Relaxed surfaces of ScPd3Sn (Cmcm)

Miller indices refer to the conventional cell with roughly a = 4.8 Å, b = 15.0 Å, c = 4.8 Å. A slab's termination, or an adsorbate's site, needn't be the most stable one. Unless it was free, the lattice is the bulk crystal's, which may come from another functional.

A (001) slab (18 Pd, 6 Sc and 6 Sn atoms), relaxed in r2SCAN:
30
Lattice="4.7677 0 0 2.3838 7.4584 0 0 0 26.7877" pbc="T T F"
Pd 4.768 0.852 7.415
Sn 2.384 2.109 7.405
Sc 2.384 5.36 7.471
Pd 4.768 3.782 7.613
Pd 4.768 6.717 7.601
Sc 4.768 2.13 9.777
Pd 2.384 3.73 9.779
Pd 2.384 6.672 9.769
Pd 2.384 0.845 9.879
Sn 4.768 5.341 9.877
Pd 4.768 0.807 12.188
Sn 2.384 2.141 12.22
Pd 4.768 3.755 12.211
Sc 2.384 5.336 12.196
Pd 4.768 6.682 12.213
Pd 2.384 0.776 14.575
Sc 4.768 2.122 14.591
Pd 2.384 3.703 14.577
Sn 4.768 5.318 14.568
Pd 2.384 6.651 14.6
Sn 2.384 2.117 16.91
Pd 4.768 6.614 16.908
Pd 4.768 0.786 17.019
Pd 4.768 3.728 17.009
Sc 2.384 5.329 17.011
Pd 2.384 0.742 19.186
Pd 2.384 3.677 19.175
Sc 4.768 2.098 19.316
Sn 4.768 5.35 19.383
Pd 2.384 6.607 19.372

A (110) slab (18 Pd, 6 Sc and 6 Sn atoms), relaxed in r2SCAN:
30
Lattice="4.7551 0 0 0 7.8301 0 0 0 28.0435" pbc="T T F"
Pd 1.189 0.012 7.764
Sn 3.566 6.491 7.835
Pd 1.189 5.091 8.547
Sc 3.566 3.427 8.771
Pd 1.189 2.282 9.302
Pd 3.566 0.714 9.522
Sc 1.189 7.25 10.203
Pd 3.566 5.644 10.555
Sn 1.189 4.203 11.205
Pd 3.566 2.888 11.376
Pd 1.189 1.468 12.1
Sn 3.566 0.135 12.27
Pd 1.189 6.501 12.973
Sc 3.566 4.919 13.332
Pd 1.189 3.693 13.911
Pd 3.566 2.113 14.132
Sc 1.189 0.887 14.712
Pd 3.566 7.136 15.071
Sn 1.189 5.671 15.774
Pd 3.566 4.338 15.943
Pd 1.189 2.918 16.668
Sn 3.566 1.603 16.838
Pd 1.189 0.162 17.488
Sc 3.566 6.386 17.841
Pd 1.189 5.092 18.522
Pd 3.566 3.524 18.741
Sc 1.189 2.379 19.272
Pd 3.566 0.715 19.497
Sn 1.189 7.145 20.209
Pd 3.566 5.794 20.279

A (010) slab (24 Pd, 8 Sc and 8 Sn atoms), relaxed in r2SCAN:
40
Lattice="4.7677 0 0 0 9.5102 0 0 0 29.8722" pbc="T T F"
Pd 0 0.899 7.704
Pd 2.384 8.474 7.776
Sn 2.384 1.33 9.016
Sn 2.384 6.117 9.13
Sc 0 3.31 9.166
Sc 0 8.178 9.164
Pd 2.384 3.727 10.326
Pd 0 5.677 10.353
Pd 0 0.927 10.554
Pd 2.384 8.572 10.595
Pd 2.384 1.459 11.98
Pd 0 3.371 11.996
Pd 2.384 6.068 11.959
Pd 0 8.03 12.029
Sn 2.384 3.73 13.345
Sn 2.384 8.45 13.332
Sc 0 1.051 13.361
Sc 0 5.792 13.37
Pd 2.384 1.376 14.906
Pd 2.384 6.119 14.909
Pd 0 3.379 14.966
Pd 0 8.146 14.964
Sn 0 1.025 16.527
Sc 2.384 3.704 16.511
Sn 0 5.815 16.54
Sc 2.384 8.473 16.502
Pd 2.384 6.236 17.843
Pd 2.384 1.384 17.876
Pd 0 3.296 17.893
Pd 0 8.197 17.913
Pd 2.384 3.828 19.318
Pd 0 5.693 19.277
Pd 0 1.028 19.547
Pd 2.384 8.588 19.519
Sc 2.384 1.445 20.706
Sc 2.384 6.087 20.708
Sn 0 8.148 20.743
Sn 0 3.425 20.856
Pd 0 5.791 22.097
Pd 2.384 3.856 22.168
